Relaxed structures from a DFT study of these cases:
- (diisopropylamino)silane adsorbed on bare Mo(110)
- the reaction SiH3(NiPr2) → SiH2(NiPr2)* + H* (SiH3(NiPr2) = (diisopropylamino)silane) on bare Mo(110)
- the reaction SiH3(NiPr2) → SiH3* + NiPr2* (SiH3(NiPr2) = (diisopropylamino)silane) on bare Mo(110)
- the reaction SiH3(NiPr2) → C6H16NSi* + H* (by C-H scission; SiH3(NiPr2) = (diisopropylamino)silane) on bare Mo(110)

They can include metastable forms and reference structures, such as a clean host or a free molecule. Learned potentials proposed many of the starting structures, and made any amorphous part.

A slab (C6H17Mo64NSi), relaxed in r2SCAN+rVV10 with the first 32 atoms held:
89
Lattice="10.8912 0 0 -3.6304 10.2683 0 0 0 27.5" pbc="T T F"
Mo 0.908 1.284 6
Mo 3.63 1.284 6
Mo 6.353 1.284 6
Mo 9.076 1.284 6
Mo 0 3.851 6
Mo 2.723 3.851 6
Mo 5.446 3.851 6
Mo 8.168 3.851 6
Mo -0.908 6.418 6
Mo 1.815 6.418 6
Mo 4.538 6.418 6
Mo 7.261 6.418 6
Mo -1.815 8.985 6
Mo 0.908 8.985 6
Mo 3.63 8.985 6
Mo 6.353 8.985 6
Mo 0 0 8.223
Mo 2.723 0 8.223
Mo 5.446 0 8.223
Mo 8.168 0 8.223
Mo -0.908 2.567 8.223
Mo 1.815 2.567 8.223
Mo 4.538 2.567 8.223
Mo 7.261 2.567 8.223
Mo -1.815 5.134 8.223
Mo 0.908 5.134 8.223
Mo 3.63 5.134 8.223
Mo 6.353 5.134 8.223
Mo -2.723 7.701 8.223
Mo 0 7.701 8.223
Mo 2.723 7.701 8.223
Mo 5.446 7.701 8.223
Mo 3.634 1.282 10.449
Mo -0.021 3.836 10.436
Mo 1.824 6.413 10.427
Mo 7.265 6.413 10.45
Mo 3.638 9.009 10.436
Mo 0.912 1.28 10.465
Mo 6.349 1.285 10.453
Mo 9.076 1.284 10.467
Mo 2.708 3.845 10.453
Mo 5.44 3.855 10.453
Mo 8.165 3.853 10.452
Mo -0.904 6.417 10.461
Mo 4.538 6.432 10.456
Mo -1.815 8.984 10.454
Mo 0.91 8.98 10.461
Mo 6.36 8.98 10.466
Mo -0.001 0 12.597
Mo 5.424 0.024 12.597
Mo 8.167 0.005 12.579
Mo 1.825 2.549 12.574
Mo 4.552 2.544 12.604
Mo 7.258 2.569 12.59
Mo 9.98 2.567 12.581
Mo 0.88 5.134 12.63
Mo 3.701 5.079 12.645
Mo 6.381 5.128 12.603
Mo 9.049 5.146 12.6
Mo -2.707 7.703 12.6
Mo -0.022 7.718 12.609
Mo 2.715 7.728 12.631
Mo 5.466 7.695 12.575
Mo -0.905 10.256 12.597
H 1.038 4.878 14.397
H 3.049 7.641 14.405
H 3.606 5.131 14.468
Si 2.211 6.158 14.52
H 1.564 8.962 15.638
H 1.7 4.192 16.167
N 2.03 6.236 16.215
H 4.017 8.265 16.193
H 0.244 8.248 16.571
C 1.283 8.58 16.623
H -0.445 5.249 16.711
C 1.69 4.987 16.923
C 2.198 7.438 17.054
C 3.655 7.889 17.153
H 1.352 9.409 17.332
H 3.724 4.526 17.507
C 0.278 5.039 17.501
H 4.299 7.063 17.458
H 3.754 8.695 17.883
H 0.019 4.086 17.965
C 2.737 4.605 17.965
H 1.882 7.14 18.057
H 0.188 5.817 18.263
H 2.484 3.639 18.406
H 2.79 5.333 18.776

A slab (C6H17Mo64NSi), relaxed in r2SCAN+rVV10 with the first 32 atoms held:
89
Lattice="10.8912 0 0 -3.6304 10.2683 0 0 0 27.5" pbc="T T F"
Mo 0.908 1.284 6
Mo 3.63 1.284 6
Mo 6.353 1.284 6
Mo 9.076 1.284 6
Mo 0 3.851 6
Mo 2.723 3.851 6
Mo 5.446 3.851 6
Mo 8.168 3.851 6
Mo -0.908 6.418 6
Mo 1.815 6.418 6
Mo 4.538 6.418 6
Mo 7.261 6.418 6
Mo -1.815 8.985 6
Mo 0.908 8.985 6
Mo 3.63 8.985 6
Mo 6.353 8.985 6
Mo 0 0 8.223
Mo 2.723 0 8.223
Mo 5.446 0 8.223
Mo 8.168 0 8.223
Mo -0.908 2.567 8.223
Mo 1.815 2.567 8.223
Mo 4.538 2.567 8.223
Mo 7.261 2.567 8.223
Mo -1.815 5.134 8.223
Mo 0.908 5.134 8.223
Mo 3.63 5.134 8.223
Mo 6.353 5.134 8.223
Mo -2.723 7.701 8.223
Mo 0 7.701 8.223
Mo 2.723 7.701 8.223
Mo 5.446 7.701 8.223
Mo 0.891 1.272 10.428
Mo 9.075 1.285 10.448
Mo 2.736 3.841 10.433
Mo 8.17 3.847 10.449
Mo 4.544 6.437 10.429
Mo 3.63 1.285 10.472
Mo 6.34 1.291 10.462
Mo 0.005 3.849 10.459
Mo 5.435 3.856 10.469
Mo -0.907 6.42 10.457
Mo 1.82 6.413 10.457
Mo 7.262 6.413 10.465
Mo -1.813 8.983 10.462
Mo 0.913 8.984 10.451
Mo 3.621 8.992 10.455
Mo 6.353 8.984 10.461
Mo 10.881 0.002 12.581
Mo 1.805 2.577 12.636
Mo 7.301 2.564 12.59
Mo 9.979 2.576 12.589
Mo -1.804 5.142 12.598
Mo 6.37 5.149 12.566
Mo 0.874 5.155 12.598
Mo 3.607 5.16 12.641
Mo -0.006 7.679 12.59
Mo 2.707 7.707 12.588
Mo 5.443 7.705 12.581
Mo 8.163 7.699 12.597
Mo -0.931 10.241 12.555
Mo 1.832 10.241 12.649
Mo 4.552 10.263 12.575
Mo 4.598 2.533 12.679
H 1.879 2.405 14.427
H 3.768 5.184 14.45
Si 2.964 3.688 14.613
H 0.925 10.077 14.654
H 7.221 2.386 14.923
H 5.699 4.414 14.89
H 6.151 0.581 15.088
N 4.48 2.734 15.099
C 5.155 0.318 15.449
H 2.442 0.607 15.433
C 5.565 3.632 15.652
C 6.908 2.946 15.822
H 2.304 4.119 15.881
C 4.36 1.508 15.974
H 7.676 3.697 16.011
H 1.643 9.818 16.218
C 2.946 1.043 16.3
H 6.92 2.228 16.647
H 2.321 1.846 16.692
H 4.278 4.963 16.799
H 4.809 1.791 16.931
C 5.163 4.343 16.942
H 3.015 0.263 17.063
H 5.981 4.994 17.258
H 4.964 3.644 17.757

A slab (C6H17Mo64NSi), relaxed in r2SCAN+rVV10 with the first 32 atoms held:
89
Lattice="10.8912 0 0 -3.6304 10.2683 0 0 0 27.5" pbc="T T F"
Mo 0.908 1.284 6
Mo 3.63 1.284 6
Mo 6.353 1.284 6
Mo 9.076 1.284 6
Mo 0 3.851 6
Mo 2.723 3.851 6
Mo 5.446 3.851 6
Mo 8.168 3.851 6
Mo -0.908 6.418 6
Mo 1.815 6.418 6
Mo 4.538 6.418 6
Mo 7.261 6.418 6
Mo -1.815 8.985 6
Mo 0.908 8.985 6
Mo 3.63 8.985 6
Mo 6.353 8.985 6
Mo 0 0 8.223
Mo 2.723 0 8.223
Mo 5.446 0 8.223
Mo 8.168 0 8.223
Mo -0.908 2.567 8.223
Mo 1.815 2.567 8.223
Mo 4.538 2.567 8.223
Mo 7.261 2.567 8.223
Mo -1.815 5.134 8.223
Mo 0.908 5.134 8.223
Mo 3.63 5.134 8.223
Mo 6.353 5.134 8.223
Mo -2.723 7.701 8.223
Mo 0 7.701 8.223
Mo 2.723 7.701 8.223
Mo 5.446 7.701 8.223
Mo 3.633 1.274 10.445
Mo 6.348 1.282 10.448
Mo 2.718 3.825 10.435
Mo 8.17 3.848 10.448
Mo 1.815 6.399 10.446
Mo -1.816 8.983 10.45
Mo 0.911 8.981 10.449
Mo 0.904 1.281 10.461
Mo 9.073 1.284 10.452
Mo 0 3.852 10.453
Mo 5.444 3.857 10.463
Mo -0.913 6.424 10.451
Mo 4.524 6.427 10.463
Mo 7.25 6.425 10.469
Mo 3.645 8.984 10.452
Mo 6.367 8.984 10.457
Mo 0.018 0.026 12.563
Mo 2.745 0.018 12.581
Mo 5.43 0.023 12.602
Mo 8.149 0.006 12.572
Mo 4.555 2.543 12.613
Mo -0.9 2.576 12.596
Mo 1.818 2.604 12.578
Mo 7.292 2.553 12.584
Mo 0.911 5.134 12.592
Mo 6.379 5.098 12.608
Mo 9.082 5.109 12.572
Mo -2.707 7.679 12.637
Mo -0.023 7.713 12.578
Mo 2.656 7.758 12.636
Mo 3.635 5.139 12.655
Mo 5.488 7.729 12.666
H 4.858 4.156 13.711
H 2.689 7.922 14.491
Si 3.812 6.708 14.631
H 8.11 6.793 14.687
H 4.289 9.567 14.801
N 5.296 7.744 15.043
H 6.749 10.158 15.012
H 6.565 5.098 15.107
H -2.983 8.524 15.183
C 7.782 7.489 15.495
C 4.915 9.104 15.591
C 6.359 7.122 15.911
C 6.079 10.041 15.874
C 6.282 5.607 16.04
H 3.323 6.223 15.961
H 9.31 0.765 16.089
H 5.302 5.242 16.345
H -2.402 7.302 16.307
H 3.089 8.501 16.634
H 6.676 9.721 16.731
H 7.013 5.287 16.786
C 4.021 9.029 16.831
H 6.194 7.526 16.917
H 3.771 10.043 17.149
H 4.527 8.534 17.662

A slab (C6H17Mo64NSi), relaxed in r2SCAN+rVV10 with the first 32 atoms held:
89
Lattice="10.8912 0 0 -3.6304 10.2683 0 0 0 27.5" pbc="T T F"
Mo 0.908 1.284 6
Mo 3.63 1.284 6
Mo 6.353 1.284 6
Mo 9.076 1.284 6
Mo 0 3.851 6
Mo 2.723 3.851 6
Mo 5.446 3.851 6
Mo 8.168 3.851 6
Mo -0.908 6.418 6
Mo 1.815 6.418 6
Mo 4.538 6.418 6
Mo 7.261 6.418 6
Mo -1.815 8.985 6
Mo 0.908 8.985 6
Mo 3.63 8.985 6
Mo 6.353 8.985 6
Mo 0 0 8.223
Mo 2.723 0 8.223
Mo 5.446 0 8.223
Mo 8.168 0 8.223
Mo -0.908 2.567 8.223
Mo 1.815 2.567 8.223
Mo 4.538 2.567 8.223
Mo 7.261 2.567 8.223
Mo -1.815 5.134 8.223
Mo 0.908 5.134 8.223
Mo 3.63 5.134 8.223
Mo 6.353 5.134 8.223
Mo -2.723 7.701 8.223
Mo 0 7.701 8.223
Mo 2.723 7.701 8.223
Mo 5.446 7.701 8.223
Mo 0.889 1.271 10.44
Mo 3.62 1.265 10.434
Mo 9.069 1.286 10.446
Mo 2.73 3.832 10.447
Mo 4.544 6.444 10.432
Mo 0.911 8.981 10.449
Mo 3.626 8.988 10.449
Mo 6.345 1.287 10.457
Mo 8.169 3.843 10.45
Mo -0.002 3.855 10.458
Mo 5.441 3.861 10.457
Mo -0.91 6.416 10.454
Mo 1.818 6.413 10.462
Mo 7.264 6.413 10.463
Mo -1.813 8.983 10.46
Mo 6.352 8.981 10.464
Mo 0.025 0.005 12.583
Mo 8.181 0.018 12.582
Mo 1.804 2.548 12.607
Mo 7.281 2.565 12.61
Mo 9.959 2.581 12.609
Mo 6.37 5.135 12.574
Mo 0.87 5.156 12.634
Mo 3.636 5.184 12.62
Mo 9.062 5.153 12.593
Mo -2.724 7.714 12.601
Mo 0 7.682 12.598
Mo 2.697 7.73 12.596
Mo 5.447 7.717 12.575
Mo 1.837 10.229 12.604
Mo -0.895 10.262 12.584
Mo 4.61 2.507 12.676
H 0.498 3.412 13.694
H 4.8 2.715 14.478
Si 3.255 3.548 14.475
H 3.722 5.143 14.469
H 1.353 5.647 15.517
H 3.233 1.342 15.804
H 0.791 1.586 15.991
N 2.855 3.348 16.117
H 0.32 4.356 16.157
C 1.091 5.083 16.421
H 3.718 5.989 16.521
C 2.827 1.958 16.618
C 1.407 1.471 16.886
C 2.323 4.397 17.007
H 0.672 5.798 17.133
H 1.417 0.414 17.159
C 3.399 5.41 17.39
H 4.763 2.086 17.573
H 0.937 2.021 17.705
C 3.746 1.781 17.822
H 4.273 4.907 17.804
H 2.009 3.885 17.92
H 3.764 0.733 18.128
H 3.012 6.111 18.133
H 3.406 2.37 18.677

A slab (C6H17Mo64NSi), relaxed in r2SCAN+rVV10 with the first 32 atoms held:
89
Lattice="10.8912 0 0 -3.6304 10.2683 0 0 0 27.5" pbc="T T F"
Mo 0.908 1.284 6
Mo 3.63 1.284 6
Mo 6.353 1.284 6
Mo 9.076 1.284 6
Mo 0 3.851 6
Mo 2.723 3.851 6
Mo 5.446 3.851 6
Mo 8.168 3.851 6
Mo -0.908 6.418 6
Mo 1.815 6.418 6
Mo 4.538 6.418 6
Mo 7.261 6.418 6
Mo -1.815 8.985 6
Mo 0.908 8.985 6
Mo 3.63 8.985 6
Mo 6.353 8.985 6
Mo 0 0 8.223
Mo 2.723 0 8.223
Mo 5.446 0 8.223
Mo 8.168 0 8.223
Mo -0.908 2.567 8.223
Mo 1.815 2.567 8.223
Mo 4.538 2.567 8.223
Mo 7.261 2.567 8.223
Mo -1.815 5.134 8.223
Mo 0.908 5.134 8.223
Mo 3.63 5.134 8.223
Mo 6.353 5.134 8.223
Mo -2.723 7.701 8.223
Mo 0 7.701 8.223
Mo 2.723 7.701 8.223
Mo 5.446 7.701 8.223
Mo 0.909 1.283 10.449
Mo 3.63 1.284 10.452
Mo 6.353 1.287 10.459
Mo 9.078 1.286 10.457
Mo 8.164 3.85 10.457
Mo -0.001 3.853 10.46
Mo 2.721 3.852 10.451
Mo 5.446 3.851 10.453
Mo -0.908 6.416 10.454
Mo 1.817 6.415 10.46
Mo 4.538 6.418 10.453
Mo 7.263 6.417 10.454
Mo -1.817 8.986 10.451
Mo 0.907 8.986 10.46
Mo 3.63 8.983 10.46
Mo 6.354 8.984 10.451
Mo 2.718 0.005 12.591
Mo -0.896 2.555 12.573
Mo 1.821 2.558 12.584
Mo 4.526 2.567 12.586
Mo 7.243 2.564 12.596
Mo 0.925 5.135 12.598
Mo 3.639 5.134 12.587
Mo 6.343 5.14 12.584
Mo 9.065 5.144 12.602
Mo -2.727 7.714 12.586
Mo 0.003 7.717 12.57
Mo 2.729 7.706 12.592
Mo 5.45 7.699 12.593
Mo -3.627 10.264 12.59
Mo 1.811 10.265 12.587
Mo 4.541 10.256 12.579
H -1.617 5.066 14.761
H 9.6 2.898 15.122
H 7.136 2.719 15.16
H 0.684 5.768 15.194
H 7.927 1.129 15.363
H 0.535 4.029 15.523
H -1.21 7.307 15.551
C 7.763 2.106 15.829
C 0.224 5.02 15.859
C -1.29 5.188 15.853
C 9.094 2.793 16.103
C -1.674 6.602 16.247
H 8.137 6.762 16.197
H 10.163 0.966 16.526
N 8.914 4.168 16.608
H 7.185 1.937 16.741
H 0.62 5.186 16.865
C 9.988 1.938 16.993
H 0.06 2.42 17.16
H 6.337 4.828 17.154
H -1.323 6.837 17.253
Si 7.66 4.505 17.761
H 9.513 1.774 17.963
H 7.5 3.293 18.597
H 8.051 5.631 18.637

A slab (C6H17Mo64NSi), relaxed in r2SCAN+rVV10 with the first 32 atoms held:
89
Lattice="10.8912 0 0 -3.6304 10.2683 0 0 0 27.5" pbc="T T F"
Mo 0.908 1.284 6
Mo 3.63 1.284 6
Mo 6.353 1.284 6
Mo 9.076 1.284 6
Mo 0 3.851 6
Mo 2.723 3.851 6
Mo 5.446 3.851 6
Mo 8.168 3.851 6
Mo -0.908 6.418 6
Mo 1.815 6.418 6
Mo 4.538 6.418 6
Mo 7.261 6.418 6
Mo -1.815 8.985 6
Mo 0.908 8.985 6
Mo 3.63 8.985 6
Mo 6.353 8.985 6
Mo 0 0 8.223
Mo 2.723 0 8.223
Mo 5.446 0 8.223
Mo 8.168 0 8.223
Mo -0.908 2.567 8.223
Mo 1.815 2.567 8.223
Mo 4.538 2.567 8.223
Mo 7.261 2.567 8.223
Mo -1.815 5.134 8.223
Mo 0.908 5.134 8.223
Mo 3.63 5.134 8.223
Mo 6.353 5.134 8.223
Mo -2.723 7.701 8.223
Mo 0 7.701 8.223
Mo 2.723 7.701 8.223
Mo 5.446 7.701 8.223
Mo 0.908 1.285 10.459
Mo 3.633 1.284 10.451
Mo 6.353 1.283 10.455
Mo 9.077 1.282 10.459
Mo 5.448 3.848 10.451
Mo 0.001 3.855 10.458
Mo 2.72 3.852 10.457
Mo 8.17 3.85 10.454
Mo -0.904 6.415 10.455
Mo 1.814 6.418 10.458
Mo 4.535 6.42 10.457
Mo 7.26 6.415 10.451
Mo -1.818 8.986 10.451
Mo 0.91 8.982 10.455
Mo 3.626 8.982 10.458
Mo 6.353 8.983 10.459
Mo 0.001 0 12.593
Mo 5.444 0.008 12.58
Mo 8.173 0.008 12.593
Mo 1.812 2.549 12.57
Mo 4.543 2.556 12.594
Mo 7.265 2.565 12.585
Mo 9.977 2.561 12.593
Mo 0.899 5.14 12.624
Mo 3.647 5.124 12.557
Mo 6.365 5.133 12.591
Mo 9.068 5.133 12.58
Mo -2.72 7.704 12.592
Mo -0.018 7.715 12.567
Mo 2.715 7.707 12.624
Mo 5.462 7.71 12.57
Mo -0.908 10.266 12.592
H 1.659 4.833 14.845
H 3.228 7.103 14.852
H 3.781 5.037 15.036
H 0.304 5.911 15.332
H 1.745 7.996 15.338
H 4.739 2.781 15.374
H 6.208 4.8 15.382
C 1.144 5.315 15.704
C 2.594 7.413 15.71
H 3.067 2.871 15.973
C 4.144 4.756 16.047
H 5.621 6.353 16.018
C 4.084 3.236 16.131
C 5.576 5.269 16.149
H 0.752 4.501 16.316
H 3.219 8.064 16.325
C 2.129 6.18 16.49
N 3.246 5.394 17.018
H 4.428 2.889 17.109
H 6.016 5.016 17.118
H 1.579 6.554 17.363
Si 3.674 5.574 18.676
H 4.475 6.794 18.99
H 4.472 4.4 19.108
H 2.414 5.657 19.455

A slab (C6H17Mo64NSi), relaxed in r2SCAN+rVV10 with the first 32 atoms held:
89
Lattice="10.8912 0 0 -3.6304 10.2683 0 0 0 27.5" pbc="T T F"
Mo 0.908 1.284 6
Mo 3.63 1.284 6
Mo 6.353 1.284 6
Mo 9.076 1.284 6
Mo 0 3.851 6
Mo 2.723 3.851 6
Mo 5.446 3.851 6
Mo 8.168 3.851 6
Mo -0.908 6.418 6
Mo 1.815 6.418 6
Mo 4.538 6.418 6
Mo 7.261 6.418 6
Mo -1.815 8.985 6
Mo 0.908 8.985 6
Mo 3.63 8.985 6
Mo 6.353 8.985 6
Mo 0 0 8.223
Mo 2.723 0 8.223
Mo 5.446 0 8.223
Mo 8.168 0 8.223
Mo -0.908 2.567 8.223
Mo 1.815 2.567 8.223
Mo 4.538 2.567 8.223
Mo 7.261 2.567 8.223
Mo -1.815 5.134 8.223
Mo 0.908 5.134 8.223
Mo 3.63 5.134 8.223
Mo 6.353 5.134 8.223
Mo -2.723 7.701 8.223
Mo 0 7.701 8.223
Mo 2.723 7.701 8.223
Mo 5.446 7.701 8.223
Mo 0.891 1.269 10.431
Mo 2.736 3.842 10.432
Mo 8.169 3.848 10.448
Mo 4.545 6.438 10.431
Mo 3.623 1.288 10.467
Mo 6.341 1.293 10.46
Mo 9.07 1.288 10.452
Mo 0.004 3.85 10.458
Mo 5.441 3.852 10.468
Mo -0.909 6.418 10.457
Mo 1.818 6.413 10.46
Mo 7.264 6.415 10.464
Mo -1.81 8.983 10.466
Mo 0.913 8.986 10.451
Mo 3.629 8.985 10.45
Mo 6.355 8.984 10.462
Mo 10.887 0 12.581
Mo 1.784 2.578 12.633
Mo 7.286 2.559 12.621
Mo 9.973 2.581 12.584
Mo -1.805 5.145 12.596
Mo 3.619 5.15 12.638
Mo 6.371 5.149 12.563
Mo 0.878 5.159 12.599
Mo -2.724 7.703 12.598
Mo -0.003 7.691 12.6
Mo 2.708 7.706 12.59
Mo 5.444 7.704 12.583
Mo -0.911 10.248 12.57
Mo 1.832 10.236 12.593
Mo 4.547 10.256 12.573
Mo 4.588 2.518 12.678
H 1.831 2.402 14.442
H 3.849 5.133 14.438
Si 2.935 3.694 14.602
H 6.931 2.068 14.729
H 3.275 0.876 14.918
H 5.728 0.229 15.03
N 4.362 2.615 15.079
H 5.527 4.297 15.173
C 6.863 2.727 15.62
H 7.63 3.5 15.564
C 3.933 1.306 15.689
C 5.48 3.364 15.746
C 5.053 0.302 15.899
H 2.303 4.18 15.863
H 0.987 9.582 16.055
H 7.113 2.065 16.451
H 5.672 0.54 16.765
H 2.26 2.122 16.837
C 3.074 1.406 16.951
H 2.628 0.426 17.134
C 5.221 3.757 17.2
H 4.229 4.19 17.333
H 5.961 4.504 17.494
H 3.651 1.678 17.834
H 5.328 2.908 17.875
